Relaxed structures: Im-3m K(110) on R-3m RbLaO2(10-14)

3 cells of K(110) on 2 of RbLaO2(10-14), with [1-10] along [1-210]; the film is strained by −0.8% and −2.2% in the plane and +0.8% along its normal. The learned potential PET-MAD placed the film on the substrate, for up to three pairs of terminations. DFT then relaxed up to 6 Å on each side of the interface, with the rest of the substrate held and the rest of the film rigid, and the same atoms of each slab alone.

The interface (K12La14O28Rb14), relaxed in r2SCAN+rVV10:
68
Lattice="-7.4447 0 0 -3.7224 -7.7844 0 0 0 44.8" pbc="T T F"
Rb -7.441 -2.881 6.645
Rb -3.719 -2.881 6.645
O -5.585 -0.509 6.847
O -1.862 -0.509 6.847
La -7.446 -6.841 6.963
La -3.724 -6.841 6.963
O -9.306 -5.174 7.146
O -5.584 -5.174 7.146
O -7.442 -6.566 9.287
O -3.72 -6.566 9.287
La -9.309 -4.944 9.514
La -5.586 -4.944 9.514
Rb -5.58 -1.128 9.582
Rb -1.858 -1.128 9.582
O -7.444 -3.388 9.792
O -3.722 -3.388 9.792
O -9.306 -4.814 12.005
O -5.583 -4.814 12.005
Rb -7.445 -7.12 12.243
Rb -3.722 -7.12 12.243
La -7.445 -3.228 12.243
La -3.722 -3.228 12.243
O -5.583 -1.641 12.481
O -1.861 -1.641 12.481
O -7.445 -3.034 14.693
O -3.722 -3.034 14.693
Rb -9.306 -5.34 14.93
Rb -5.583 -5.34 14.93
La -5.583 -1.448 14.93
La -1.861 -1.448 14.93
O -7.445 -7.645 15.168
O -3.722 -7.645 15.168
O -5.583 -1.255 17.38
O -1.861 -1.255 17.38
La -7.445 -7.452 17.618
La -3.722 -7.452 17.618
Rb -7.445 -3.56 17.618
Rb -3.722 -3.56 17.618
O -9.306 -5.865 17.856
O -5.583 -5.865 17.856
O -7.429 -7.26 20.079
O -3.737 -7.26 20.079
La -9.306 -5.703 20.329
La -5.584 -5.697 20.327
Rb -5.58 -1.767 20.276
Rb -1.858 -1.744 20.354
O -7.455 -4.062 20.597
O -3.71 -4.063 20.597
O -9.305 -5.467 22.678
O -5.583 -5.472 22.721
La -7.431 -3.857 22.925
La -3.736 -3.858 22.926
O -5.583 -2.392 22.985
Rb -11.14 -7.742 23.19
Rb -7.471 -7.742 23.193
O -1.861 -2.404 23.351
K -1.869 -2.237 26.071
K -5.611 -4.805 27.032
K -9.341 -7.482 27.342
K -5.864 -7.543 30.528
K -9.609 -4.693 30.564
K -5.918 -2.312 30.768
K -9.54 -7.447 34.397
K -5.817 -4.853 34.397
K -2.095 -2.258 34.397
K -5.816 -7.449 38.172
K -9.538 -4.854 38.172
K -5.816 -2.259 38.172

The strained slab of Im-3m K(110) alone (K12), relaxed in r2SCAN+rVV10:
12
Lattice="-7.4447 0 0 -3.7224 -7.7844 0 0 0 25.6" pbc="T T F"
K -9.173 -7.447 7.214
K -5.451 -4.86 7.166
K -1.736 -2.256 7.188
K -5.837 -7.444 10.944
K -9.556 -4.844 10.939
K -5.827 -2.26 10.935
K -9.532 -7.446 14.66
K -5.81 -4.851 14.66
K -2.087 -2.256 14.66
K -5.809 -7.447 18.434
K -9.531 -4.853 18.434
K -5.808 -2.258 18.434
